Relaxed point defects in Cd2B2O5 (P-1)

Each is one defect in a periodic cell, named by the atoms that it adds and removes. Nearby atoms may have rearranged, and its site needn't be the most stable one. Unless it was free, the lattice is the bulk crystal's, which may come from another functional.

One O vacancy (B20Cd20O49, charge +2), loosely relaxed in r2SCAN:
89
Lattice="-7.1064 6.3638 -0.0196 0.1381 2.68 -9.5978 -10.1448 -6.3771 0.0144" pbc="T T T"
O -9.245 1.356 -9.032
O -6.042 6.943 -8.959
O -9.428 7.102 -9.011
O -5.822 0.612 -8.945
O -12.658 0.688 -8.943
Cd -9.348 -1.951 -8.766
Cd -9.542 4.821 -8.806
Cd -13.014 4.642 -8.718
Cd -6.084 4.588 -8.716
Cd -2.607 4.707 -8.661
B -8.914 1.114 -7.866
B -12.452 1.491 -7.863
B -16.058 1.311 -7.82
B -5.669 1.373 -7.823
B -2.161 1.438 -7.83
O -9.405 -3.777 -7.627
O -6.204 2.608 -7.625
O -13.033 2.697 -7.633
O -2.539 2.728 -7.627
O -7.727 -1.308 -7.183
O -10.94 -1.197 -7.236
O -8 4.931 -7.241
O -11.247 4.996 -7.247
O -4.414 5.007 -7.188
O -11.521 1.109 -6.847
O -15.386 0.834 -6.677
O -1.555 0.844 -6.695
O -8.494 0.912 -6.676
O -4.897 0.885 -6.732
B -4.384 -0.358 -6.321
B -11.175 -0.185 -6.341
B -8.159 5.964 -6.329
B -4.663 5.996 -6.28
B -7.877 -0.387 -6.216
Cd -10.974 -3.172 -5.984
Cd -14.712 3.01 -6.005
Cd -4.218 3.081 -6.002
Cd -11.309 3.228 -5.824
Cd -7.615 3.224 -5.843
O -4.202 -0.581 -4.995
O -11.099 -0.344 -5.006
O -7.865 5.745 -5.022
O -14.566 -0.511 -4.944
O -7.62 -0.428 -4.925
O -9.471 3.037 -4.695
O -9.287 -3.098 -4.568
O -13.073 3.1 -4.576
O -5.904 3.138 -4.596
O -2.53 3.21 -4.625
Cd -12.857 -0.416 -3.604
Cd -9.416 -0.406 -3.577
Cd -2.48 -0.376 -3.585
Cd -5.886 -0.345 -3.555
Cd -6.149 5.974 -3.59
B -9.052 -3.305 -3.252
B -12.766 2.993 -3.264
B -9.261 2.968 -3.344
B -5.717 3.023 -3.261
B -2.365 3.037 -3.298
O -8.503 -4.539 -2.858
O -8.711 1.757 -2.883
O -1.811 1.809 -2.873
O -12.234 1.764 -2.84
O -5.141 1.812 -2.844
O -9.507 3.995 -2.485
O -12.806 -2.352 -2.388
O -5.794 -2.322 -2.383
O -6.032 4.017 -2.386
O -9.29 -2.319 -2.326
O -11.024 0.022 -1.904
O -4.028 0.046 -1.866
O -7.465 0.066 -1.901
O -7.742 6.428 -1.912
O -14.499 0.059 -1.843
B -14.96 1.322 -1.723
B -11.508 1.274 -1.732
B -8.002 1.299 -1.746
B -4.499 1.308 -1.691
B -1.121 1.322 -1.743
Cd -11.124 -1.981 -0.935
Cd -7.538 -1.921 -0.941
Cd -4.146 -1.926 -0.883
Cd -7.812 4.417 -0.937
Cd -14.536 -1.948 -0.828
O -11.131 -4.277 -0.608
O -7.758 -4.251 -0.575
O -11.373 2.043 -0.608
O -7.914 2.064 -0.619
O -4.419 2.058 -0.558

One Cd vacancy (B20Cd19O50, charge -2), relaxed in r2SCAN:
89
Lattice="-7.1064 6.3638 -0.0196 0.1381 2.68 -9.5978 -10.1448 -6.3771 0.0144" pbc="T T T"
O -9.155 0.86 -9.051
O -12.672 0.615 -8.991
O -5.709 0.677 -8.984
O -9.404 6.946 -8.989
O -5.951 6.946 -8.975
Cd -9.52 4.607 -8.725
Cd -6.035 4.618 -8.728
Cd -2.512 4.601 -8.741
Cd -13.029 4.656 -8.738
B -12.57 1.405 -7.889
B -9.064 1.474 -7.869
B -15.999 1.341 -7.824
B -2.24 1.347 -7.842
B -5.627 1.407 -7.844
O -13.058 2.662 -7.766
O -2.734 2.598 -7.728
O -6.104 2.665 -7.666
O -9.407 -3.806 -7.638
O -9.575 2.72 -7.587
O -11.284 5.037 -7.22
O -7.81 5.044 -7.231
O -4.36 5.004 -7.225
O -11.282 -1.328 -7.059
O -7.387 -1.239 -7.086
O -8.361 0.947 -6.758
O -15.258 0.846 -6.707
O -1.623 0.847 -6.668
O -4.972 0.896 -6.692
O -11.891 0.962 -6.734
B -14.746 -0.39 -6.299
B -7.803 -0.259 -6.276
B -4.436 -0.345 -6.297
B -8.102 6.008 -6.316
B -11.4 -0.277 -6.246
Cd -10.931 -3.265 -6.09
Cd -14.69 3.151 -6.135
Cd -11.221 3.094 -5.992
Cd -7.744 3.105 -5.983
Cd -4.254 3.104 -6.003
O -14.557 -0.583 -4.968
O -4.222 -0.518 -4.966
O -7.86 5.822 -4.996
O -11.121 -0.29 -4.916
O -7.702 -0.331 -4.914
O -2.512 3.229 -4.678
O -9.253 -3.173 -4.641
O -12.986 3.097 -4.642
O -9.489 3.141 -4.588
O -6.011 3.115 -4.626
Cd -12.85 -0.464 -3.562
Cd -2.495 -0.474 -3.599
Cd -9.427 -0.436 -3.569
Cd -5.967 -0.42 -3.602
Cd -6.158 5.932 -3.599
B -2.314 3.004 -3.357
B -9.046 -3.366 -3.321
B -12.698 2.988 -3.322
B -9.251 2.977 -3.266
B -5.785 2.976 -3.3
O -1.761 1.764 -3.002
O -15.661 1.748 -2.923
O -12.157 1.762 -2.878
O -5.213 1.756 -2.887
O -8.712 1.745 -2.849
O -12.735 -2.421 -2.404
O -9.276 -2.371 -2.414
O -5.765 -2.338 -2.433
O -9.471 3.973 -2.366
O -6.045 3.965 -2.401
O -14.534 -0.027 -1.954
O -7.837 6.335 -1.994
O -11.066 -0.031 -1.869
O -7.508 0.013 -1.873
O -4.052 0.014 -1.898
B -14.892 1.291 -1.804
B -1.158 1.264 -1.801
B -11.483 1.254 -1.734
B -8 1.265 -1.72
B -4.532 1.271 -1.739
Cd -14.483 -1.982 -0.872
Cd -7.59 -2.009 -0.866
Cd -4.127 -1.979 -0.877
Cd -7.774 4.436 -0.851
O -7.44 -4.248 -0.803
Cd -10.988 -2.12 -0.832
O -11.222 -4.371 -0.684
O -11.315 2.039 -0.634
O -7.874 2.043 -0.611
O -4.421 2.033 -0.622

One Cd vacancy (B20Cd19O50, charge -1, atomic moments summing to 0.9 μB), relaxed in r2SCAN:
89
Lattice="-7.1064 6.3638 -0.0196 0.1381 2.68 -9.5978 -10.1448 -6.3771 0.0144" pbc="T T T"
O -9.165 0.862 -9.061
O -12.673 0.609 -8.986
O -5.724 0.656 -8.979
O -9.409 6.956 -8.985
O -5.962 6.962 -8.972
Cd -13.017 4.64 -8.755
Cd -9.52 4.622 -8.722
Cd -6.035 4.612 -8.728
Cd -2.519 4.606 -8.738
B -12.575 1.405 -7.887
B -9.067 1.475 -7.881
B -15.997 1.335 -7.818
B -5.632 1.396 -7.844
B -2.231 1.356 -7.839
O -13.085 2.653 -7.766
O -2.712 2.613 -7.713
O -6.108 2.656 -7.67
O -9.402 -3.798 -7.641
O -9.558 2.718 -7.586
O -11.295 5.025 -7.225
O -4.372 5.008 -7.222
O -7.811 5.05 -7.236
O -11.271 -1.323 -7.051
O -7.393 -1.264 -7.064
O -8.358 0.921 -6.788
O -15.274 0.852 -6.697
O -4.97 0.888 -6.695
O -1.605 0.858 -6.667
O -11.879 0.972 -6.737
B -14.755 -0.389 -6.291
B -4.438 -0.354 -6.3
B -7.808 -0.264 -6.277
B -8.097 6.011 -6.314
B -11.393 -0.262 -6.244
Cd -10.946 -3.27 -6.076
Cd -14.67 3.11 -6.105
Cd -11.21 3.105 -5.984
Cd -7.729 3.126 -5.986
Cd -4.257 3.098 -6.003
O -14.556 -0.578 -4.965
O -4.224 -0.534 -4.971
O -7.861 5.816 -4.995
O -11.113 -0.283 -4.916
O -7.694 -0.327 -4.921
O -9.254 -3.166 -4.651
O -2.515 3.252 -4.671
O -12.98 3.087 -4.645
O -9.477 3.12 -4.602
O -6.008 3.114 -4.625
Cd -12.857 -0.46 -3.556
Cd -2.498 -0.47 -3.601
Cd -9.427 -0.433 -3.553
Cd -5.944 -0.407 -3.588
Cd -6.159 5.927 -3.597
B -2.307 3.008 -3.354
B -9.05 -3.369 -3.326
B -12.695 2.986 -3.324
B -9.251 2.97 -3.276
B -5.784 2.979 -3.298
O -1.75 1.77 -3.009
O -15.663 1.75 -2.93
O -12.155 1.762 -2.876
O -5.21 1.759 -2.882
O -8.717 1.739 -2.849
O -12.727 -2.419 -2.395
O -9.28 -2.37 -2.423
O -5.765 -2.336 -2.441
O -9.479 3.971 -2.382
O -6.045 3.967 -2.397
O -14.536 -0.022 -1.952
O -7.838 6.339 -1.989
O -11.07 -0.035 -1.871
O -7.513 0.008 -1.881
O -4.048 0.019 -1.891
B -14.901 1.294 -1.805
B -1.157 1.268 -1.806
B -11.481 1.253 -1.733
B -8 1.263 -1.721
B -4.528 1.276 -1.734
Cd -14.485 -1.976 -0.876
Cd -7.586 -2.011 -0.88
Cd -4.131 -1.977 -0.875
Cd -7.787 4.426 -0.866
O -7.457 -4.248 -0.796
Cd -10.999 -2.11 -0.844
O -11.226 -4.364 -0.686
O -11.309 2.035 -0.633
O -7.869 2.041 -0.613
O -4.419 2.04 -0.616

One B vacancy (B19Cd20O50, charge -3), loosely relaxed in r2SCAN:
89
Lattice="-7.1064 6.3638 -0.0196 0.1381 2.68 -9.5978 -10.1448 -6.3771 0.0144" pbc="T T T"
O -9.302 0.43 -9.082
O -12.732 0.588 -9.008
O -5.971 7.014 -9.044
O -5.833 0.61 -8.933
O -9.464 6.944 -8.945
Cd -2.618 4.657 -8.766
Cd -9.316 -1.647 -8.67
Cd -6.053 4.626 -8.728
Cd -12.978 4.663 -8.713
Cd -9.541 4.576 -8.593
B -16.018 1.418 -7.918
B -12.636 1.37 -7.896
O -9.413 -3.698 -7.767
B -2.22 1.396 -7.843
O -13.13 2.621 -7.79
O -2.555 2.705 -7.765
B -5.862 1.308 -7.668
O -5.946 2.734 -7.704
O -9.544 2.836 -7.412
O -11.15 -1.317 -7.157
O -4.328 5.107 -7.218
O -7.661 5.177 -7.202
O -7.572 -1.43 -7.133
O -11.44 5.028 -7.092
O -15.342 0.933 -6.77
O -6.992 0.859 -6.764
O -4.604 0.998 -6.843
O -12.046 0.878 -6.713
O -1.575 0.928 -6.675
B -14.752 -0.275 -6.327
B -11.378 -0.287 -6.306
B -7.444 -0.347 -6.3
B -4.376 -0.243 -6.265
B -8.03 6.099 -6.295
Cd -7.783 2.978 -6.182
Cd -4.295 3.105 -6.079
Cd -10.991 -3.266 -6.043
Cd -14.59 3.048 -6.007
Cd -11.126 3.041 -6.007
O -7.688 -0.504 -4.956
O -14.532 -0.371 -4.995
O -11.08 -0.355 -4.981
O -7.86 5.975 -4.961
O -4.224 -0.337 -4.911
O -9.276 -3.371 -4.697
O -12.869 3.192 -4.619
O -6.048 3.225 -4.65
O -2.582 3.268 -4.645
O -9.409 3.284 -4.513
Cd -2.513 -0.578 -3.611
Cd -12.817 -0.463 -3.608
Cd -5.977 -0.461 -3.567
Cd -9.393 -0.432 -3.588
Cd -6.151 5.88 -3.649
B -9.063 -3.427 -3.357
B -12.701 3.019 -3.279
B -5.843 3.008 -3.336
B -2.352 3.011 -3.33
B -9.272 3.011 -3.208
O -1.848 1.755 -2.967
O -15.671 1.707 -2.894
O -12.175 1.78 -2.873
O -5.298 1.771 -2.923
O -8.741 1.757 -2.841
O -9.277 -2.384 -2.528
O -12.707 -2.394 -2.377
O -5.884 -2.373 -2.357
O -6.097 3.972 -2.397
O -9.593 3.939 -2.256
O -14.486 -0.057 -2.004
O -7.882 6.295 -2.025
O -11.053 -0.002 -1.937
O -7.574 0.008 -1.873
O -4.167 0.006 -1.905
B -14.932 1.22 -1.785
B -1.211 1.211 -1.814
B -4.612 1.279 -1.78
B -11.489 1.27 -1.736
B -8.043 1.268 -1.705
Cd -14.507 -1.984 -0.919
Cd -11.016 -1.998 -0.848
Cd -7.86 4.392 -0.847
O -11.233 -4.46 -0.663
O -7.639 -4.421 -0.654
Cd -7.734 -1.932 -0.7
Cd -4.26 -1.935 -0.739
O -4.464 2.064 -0.678
O -11.34 2.015 -0.614
O -7.903 2.047 -0.603

One B vacancy (B19Cd20O50, charge -2, atomic moments summing to 0.9 μB), loosely relaxed in r2SCAN:
89
Lattice="-7.1064 6.3638 -0.0196 0.1381 2.68 -9.5978 -10.1448 -6.3771 0.0144" pbc="T T T"
O -12.74 0.586 -8.996
O -9.331 0.666 -8.975
O -9.458 6.946 -8.993
O -6.017 7.001 -9.012
O -5.832 0.576 -8.944
Cd -2.624 4.644 -8.751
Cd -9.535 4.535 -8.68
Cd -12.978 4.647 -8.721
Cd -6.072 4.627 -8.705
Cd -9.33 -1.536 -8.606
B -16.041 1.422 -7.897
B -12.635 1.363 -7.883
B -2.206 1.376 -7.874
O -13.092 2.628 -7.764
O -2.537 2.685 -7.759
O -9.4 -3.679 -7.746
B -5.842 1.274 -7.679
O -5.923 2.703 -7.715
O -9.56 2.641 -7.585
O -11.134 -1.319 -7.156
O -7.809 5.037 -7.19
O -4.35 5.098 -7.194
O -7.57 -1.432 -7.137
O -11.301 4.966 -7.137
O -4.59 0.933 -6.865
O -6.983 0.846 -6.768
O -15.364 0.928 -6.747
O -12.043 0.866 -6.701
O -1.549 0.882 -6.718
B -7.434 -0.357 -6.292
B -14.771 -0.28 -6.303
B -11.381 -0.303 -6.288
B -4.315 -0.304 -6.296
B -8.082 6.03 -6.304
Cd -7.765 2.91 -6.194
Cd -4.286 3.071 -6.08
Cd -10.988 -3.294 -6.035
Cd -14.635 3.044 -5.99
Cd -11.154 2.991 -6.039
O -7.678 -0.509 -4.953
O -14.551 -0.368 -4.97
O -11.099 -0.379 -4.965
O -7.869 5.937 -4.973
O -4.199 -0.416 -4.943
O -6.041 3.208 -4.66
O -9.297 -3.286 -4.629
O -12.892 3.185 -4.634
O -9.42 3.154 -4.645
O -2.58 3.22 -4.641
Cd -9.391 -0.453 -3.595
Cd -2.505 -0.47 -3.585
Cd -12.842 -0.426 -3.591
Cd -5.957 -0.444 -3.58
Cd -6.165 5.918 -3.629
B -9.08 -3.393 -3.293
B -12.709 3.025 -3.295
B -9.254 2.989 -3.317
B -5.829 3.017 -3.345
B -2.354 3.03 -3.317
O -15.688 1.732 -2.86
O -12.173 1.788 -2.885
O -8.709 1.759 -2.887
O -5.284 1.782 -2.915
O -1.823 1.791 -2.911
O -12.732 -2.36 -2.386
O -9.289 -2.37 -2.428
O -5.882 -2.364 -2.372
O -9.559 3.962 -2.405
O -6.08 3.996 -2.415
O -7.847 6.352 -1.961
O -14.478 0.007 -1.916
O -11.032 0.018 -1.937
O -7.563 0.013 -1.892
O -4.151 0.021 -1.902
B -11.484 1.285 -1.753
B -4.606 1.293 -1.768
B -1.16 1.272 -1.762
B -14.976 1.263 -1.725
B -8.031 1.275 -1.74
Cd -14.535 -1.968 -0.898
Cd -7.865 4.385 -0.898
Cd -11.043 -1.95 -0.833
Cd -4.251 -1.935 -0.777
Cd -7.727 -1.886 -0.694
O -4.466 2.07 -0.659
O -11.161 -4.363 -0.625
O -7.74 -4.348 -0.591
O -11.346 2.032 -0.627
O -7.908 2.048 -0.627

One interstitial O atom (B20Cd20O51, charge -2), loosely relaxed in r2SCAN:
91
Lattice="-7.1064 6.3638 -0.0196 0.1381 2.68 -9.5978 -10.1448 -6.3771 0.0144" pbc="T T T"
O -12.654 0.641 -9.006
O -5.864 0.609 -8.968
O -9.191 0.675 -9.032
O -9.43 6.94 -8.964
O -5.965 6.953 -9.03
Cd -9.319 -1.717 -8.715
Cd -9.53 4.548 -8.679
Cd -6.046 4.616 -8.733
Cd -13.036 4.674 -8.655
Cd -2.614 4.676 -8.711
B -16.038 1.363 -7.898
B -12.524 1.387 -7.858
O -9.462 -3.77 -7.76
B -2.204 1.374 -7.843
B -9.022 1.257 -7.747
B -6.067 1.292 -7.716
O -13.066 2.631 -7.715
O -2.659 2.644 -7.743
O -5.974 2.719 -7.69
O -9.409 2.609 -7.554
O -11.073 -1.353 -7.319
O -7.508 1.005 -7.164
O -11.296 4.993 -7.189
O -7.817 5.089 -7.218
O -4.362 5.066 -7.199
O -7.714 -1.409 -7.141
O -11.806 0.92 -6.756
O -15.35 0.901 -6.749
O -1.563 0.911 -6.672
O -9.479 0.331 -6.622
O -5.127 0.799 -6.647
B -10.895 -0.231 -6.429
B -7.99 -0.226 -6.378
B -4.493 -0.371 -6.271
B -14.766 -0.31 -6.308
B -8.091 6.057 -6.3
Cd -4.308 2.998 -6.118
Cd -11.017 -3.141 -6.017
Cd -11.134 3.022 -6.012
Cd -14.643 3.07 -6.032
Cd -7.687 3.129 -6.027
O -11.056 -0.621 -5.05
O -14.556 -0.402 -4.974
O -7.688 -0.277 -5.012
O -7.87 5.875 -4.975
O -4.206 -0.539 -4.948
O -2.643 3.115 -4.663
O -9.287 -3.298 -4.65
O -12.913 3.132 -4.643
O -9.432 3.184 -4.596
O -5.987 3.21 -4.622
Cd -12.774 -0.452 -3.711
Cd -9.395 -0.421 -3.658
Cd -5.993 -0.425 -3.656
Cd -2.513 -0.479 -3.582
Cd -6.141 5.902 -3.621
B -9.056 -3.4 -3.323
B -12.687 2.999 -3.313
B -9.259 3.002 -3.268
B -5.779 3.006 -3.306
B -2.378 2.981 -3.345
O -15.636 1.734 -2.895
O -1.843 1.744 -2.921
O -12.139 1.77 -2.887
O -8.731 1.765 -2.857
O -5.225 1.771 -2.909
O -9.272 -2.374 -2.451
O -12.709 -2.377 -2.44
O -5.828 -2.36 -2.407
O -9.535 3.977 -2.353
O -6.053 3.974 -2.38
O -14.444 -0.018 -1.967
O -11.004 0.004 -1.919
O -7.529 0.019 -1.924
O -4.116 0 -1.89
O -7.794 6.354 -1.949
B -14.924 1.238 -1.774
B -4.557 1.273 -1.758
B -1.141 1.267 -1.783
B -11.477 1.264 -1.735
B -8.029 1.263 -1.738
Cd -14.468 -1.967 -0.899
Cd -11.019 -1.98 -0.886
Cd -7.617 -1.974 -0.892
Cd -7.83 4.383 -0.872
Cd -4.229 -1.942 -0.762
O -11.137 -4.331 -0.673
O -4.415 2.06 -0.655
O -7.693 -4.375 -0.632
O -11.364 2.009 -0.601
O -7.912 2.015 -0.608

One interstitial O atom (B20Cd20O51, charge -1, atomic moments summing to 0.9 μB), loosely relaxed in r2SCAN:
91
Lattice="-7.1064 6.3638 -0.0196 0.1381 2.68 -9.5978 -10.1448 -6.3771 0.0144" pbc="T T T"
O -12.647 0.631 -8.987
O -5.871 0.592 -8.959
O -9.196 0.66 -9.018
O -9.437 6.95 -8.971
O -5.97 6.958 -9.032
Cd -9.326 -1.737 -8.742
Cd -9.522 4.562 -8.695
Cd -6.044 4.612 -8.735
Cd -13.017 4.661 -8.678
Cd -2.633 4.675 -8.699
B -16.036 1.363 -7.901
B -2.2 1.38 -7.85
O -9.448 -3.761 -7.75
B -9.024 1.283 -7.754
B -12.523 1.39 -7.847
B -6.063 1.29 -7.712
O -13.073 2.632 -7.708
O -5.971 2.716 -7.696
O -2.63 2.66 -7.734
O -9.408 2.626 -7.572
O -11.056 -1.359 -7.261
O -7.51 1.01 -7.152
O -11.299 5.002 -7.209
O -7.815 5.1 -7.234
O -4.357 5.064 -7.196
O -7.748 -1.406 -7.13
O -15.353 0.898 -6.751
O -11.795 0.932 -6.744
O -1.562 0.913 -6.678
O -9.479 0.366 -6.607
O -5.132 0.801 -6.642
B -10.874 -0.19 -6.43
B -8.025 -0.203 -6.4
B -4.495 -0.371 -6.279
B -14.764 -0.309 -6.307
B -8.089 6.059 -6.307
Cd -4.305 2.997 -6.113
Cd -11.006 -3.223 -6.013
Cd -14.645 3.037 -6.023
Cd -11.13 3.063 -6.012
Cd -7.677 3.164 -6.037
O -11.038 -0.64 -5.063
O -4.205 -0.556 -4.958
O -14.55 -0.391 -4.973
O -7.703 -0.366 -5.036
O -7.87 5.877 -4.982
O -2.625 3.136 -4.651
O -9.284 -3.289 -4.638
O -12.919 3.152 -4.649
O -9.428 3.192 -4.613
O -5.984 3.211 -4.626
Cd -12.796 -0.461 -3.692
Cd -2.51 -0.473 -3.579
Cd -9.387 -0.434 -3.612
Cd -5.96 -0.435 -3.639
Cd -6.148 5.899 -3.623
B -9.056 -3.406 -3.31
B -12.693 2.999 -3.322
B -9.258 3.009 -3.285
B -5.783 3.009 -3.308
B -2.368 2.993 -3.331
O -15.634 1.729 -2.888
O -12.138 1.765 -2.913
O -8.726 1.768 -2.884
O -5.239 1.77 -2.909
O -1.844 1.754 -2.9
O -12.7 -2.365 -2.424
O -9.278 -2.385 -2.432
O -5.838 -2.375 -2.4
O -9.536 3.976 -2.363
O -6.052 3.981 -2.384
O -14.435 -0.019 -1.956
O -10.988 0.004 -1.955
O -7.563 0.002 -1.964
O -4.133 -0.002 -1.897
O -7.792 6.364 -1.929
B -14.929 1.229 -1.763
B -11.47 1.266 -1.765
B -8.033 1.261 -1.762
B -4.565 1.275 -1.761
B -1.145 1.269 -1.764
Cd -14.472 -1.97 -0.893
Cd -11.025 -1.961 -0.876
Cd -7.613 -1.976 -0.878
Cd -7.833 4.375 -0.884
Cd -4.236 -1.942 -0.762
O -4.413 2.062 -0.659
O -7.713 -4.387 -0.612
O -11.147 -4.323 -0.645
O -11.361 1.996 -0.623
O -7.905 1.999 -0.627

One interstitial Cd atom (B20Cd21O50, charge +2), relaxed in r2SCAN:
91
Lattice="-7.1064 6.3638 -0.0196 0.1381 2.68 -9.5978 -10.1448 -6.3771 0.0144" pbc="T T T"
O -9.361 7.002 -9.104
O -5.735 0.648 -9.035
O -12.683 0.604 -8.887
O -9.246 0.687 -8.919
O -5.914 7.003 -8.947
Cd -12.943 4.613 -8.801
Cd -6.072 4.649 -8.763
Cd -9.455 4.656 -8.817
Cd -9.315 -1.761 -8.687
Cd -2.701 4.564 -8.746
B -2.295 1.404 -7.957
B -5.801 1.453 -7.936
O -6.454 2.634 -7.884
B -15.912 1.37 -7.808
B -12.487 1.358 -7.776
B -9.204 1.432 -7.792
O -2.969 2.561 -7.817
O -9.257 -3.721 -7.588
O -12.836 2.667 -7.604
O -9.624 2.716 -7.61
O -11.272 5.358 -7.423
O -7.864 5.13 -7.256
O -11.203 -1.559 -7.161
O -7.616 -1.269 -7.165
O -4.445 4.969 -7.196
O -1.573 0.986 -6.804
O -11.832 0.755 -6.654
O -15.217 0.867 -6.679
O -5.21 1.042 -6.711
O -8.696 0.844 -6.58
B -4.523 -0.132 -6.411
B -8.116 6.137 -6.378
B -11.397 -0.541 -6.316
B -14.748 -0.398 -6.279
B -7.97 -0.345 -6.242
Cd -11.222 3.58 -6.162
Cd -7.666 3.238 -6.082
Cd -14.577 3.087 -6
Cd -4.225 3.09 -5.956
Cd -10.873 -3.442 -5.905
O -4.283 -0.444 -5.104
O -11.083 -0.668 -4.961
O -14.507 -0.579 -4.955
O -7.892 6.033 -5.043
O -7.769 -0.487 -4.906
Cd -10.226 1.316 -4.795
O -12.795 3.174 -4.692
O -6.024 3.252 -4.652
O -2.503 2.998 -4.587
O -9.449 3.34 -4.648
O -9.152 -3.276 -4.476
Cd -2.564 -0.258 -3.69
Cd -6.168 5.947 -3.67
Cd -5.973 -0.441 -3.607
Cd -12.861 -0.56 -3.533
Cd -9.325 -0.959 -3.437
B -12.566 3.006 -3.365
B -2.276 2.903 -3.251
B -5.79 3.059 -3.329
B -9.137 3.215 -3.293
B -8.905 -3.591 -3.171
O -11.821 1.824 -3.046
O -8.701 1.917 -2.954
O -15.317 1.604 -2.895
O -5.328 1.792 -2.932
O -1.72 1.688 -2.799
O -12.666 -2.458 -2.366
O -5.816 -2.448 -2.408
O -5.946 4.068 -2.424
O -9.333 4.228 -2.446
O -9.269 -2.725 -2.173
O -10.908 -0.054 -2.002
O -7.718 -0.01 -2.005
O -4.188 0.012 -2.005
B -11.326 1.233 -1.828
B -8.055 1.302 -1.83
B -4.631 1.287 -1.805
O -7.423 6.482 -1.809
O -14.055 0.03 -1.716
B -14.724 1.202 -1.667
B -0.995 1.272 -1.646
Cd -14.459 -1.99 -0.852
Cd -4.115 -1.94 -0.903
Cd -7.692 4.477 -0.873
Cd -11.088 -1.991 -0.789
Cd -7.589 -1.961 -0.808
O -11.289 1.977 -0.7
O -4.476 2.033 -0.681
O -7.859 2.053 -0.718
O -7.692 -4.359 -0.547
O -11.179 -4.342 -0.503

One interstitial Cd atom (B20Cd21O50, charge +1, atomic moments summing to 0.7 μB), loosely relaxed in r2SCAN:
91
Lattice="-7.1064 6.3638 -0.0196 0.1381 2.68 -9.5978 -10.1448 -6.3771 0.0144" pbc="T T T"
O -9.369 6.992 -9.091
O -5.74 0.649 -9.026
O -12.692 0.602 -8.922
O -9.241 0.664 -8.935
O -5.91 7.002 -8.943
Cd -12.944 4.604 -8.787
Cd -9.454 4.649 -8.796
Cd -2.7 4.563 -8.765
Cd -9.312 -1.758 -8.686
Cd -6.068 4.655 -8.746
B -2.298 1.404 -7.954
B -5.782 1.451 -7.926
O -6.406 2.647 -7.866
B -12.517 1.33 -7.788
B -15.91 1.374 -7.805
B -9.158 1.419 -7.814
O -2.978 2.561 -7.831
O -9.257 -3.72 -7.594
O -12.838 2.646 -7.609
O -9.586 2.701 -7.643
O -11.275 5.325 -7.397
O -11.194 -1.571 -7.214
O -7.594 -1.289 -7.202
O -4.428 4.979 -7.201
O -7.853 5.139 -7.23
O -1.568 1.004 -6.804
O -11.936 0.687 -6.657
O -15.215 0.87 -6.678
O -5.193 1.028 -6.705
O -8.591 0.855 -6.624
B -4.515 -0.15 -6.396
B -8.099 6.161 -6.366
B -11.455 -0.591 -6.33
B -14.748 -0.394 -6.278
B -7.917 -0.353 -6.275
Cd -7.662 3.211 -6.076
Cd -11.201 3.55 -6.129
Cd -14.572 3.102 -6.004
Cd -4.23 3.092 -5.97
Cd -10.884 -3.415 -5.898
O -4.272 -0.438 -5.087
O -11.175 -0.786 -4.987
O -14.527 -0.589 -4.955
O -7.858 6.1 -5.034
O -7.71 -0.529 -4.946
Cd -10.254 1.323 -4.805
O -12.835 3.197 -4.656
O -6.007 3.253 -4.654
O -2.533 2.937 -4.591
O -9.356 3.449 -4.621
O -9.159 -3.271 -4.498
Cd -2.547 -0.288 -3.696
Cd -6.161 5.946 -3.658
Cd -5.966 -0.448 -3.607
Cd -9.344 -0.888 -3.485
Cd -12.866 -0.543 -3.538
B -2.293 2.879 -3.259
B -12.62 3.011 -3.331
B -5.789 3.054 -3.331
B -9.081 3.253 -3.277
B -8.913 -3.56 -3.19
O -11.94 1.805 -2.989
O -8.604 1.973 -2.951
O -15.338 1.628 -2.901
O -5.326 1.789 -2.931
O -1.721 1.671 -2.799
O -12.68 -2.473 -2.383
O -5.837 -2.421 -2.379
O -5.964 4.058 -2.422
O -9.343 4.232 -2.393
O -9.263 -2.672 -2.208
O -10.945 -0.042 -1.966
O -7.705 0.01 -2.001
O -4.179 0.013 -1.997
B -11.375 1.24 -1.797
B -8.024 1.327 -1.821
B -4.629 1.284 -1.805
O -7.415 6.477 -1.795
O -14.119 0.013 -1.74
B -14.749 1.206 -1.68
B -0.99 1.269 -1.65
Cd -14.467 -1.996 -0.864
Cd -4.119 -1.946 -0.898
Cd -7.691 4.473 -0.853
Cd -11.087 -1.987 -0.807
Cd -7.589 -1.946 -0.815
O -11.296 1.994 -0.675
O -4.479 2.034 -0.683
O -7.849 2.055 -0.687
O -7.689 -4.357 -0.56
O -11.168 -4.332 -0.518
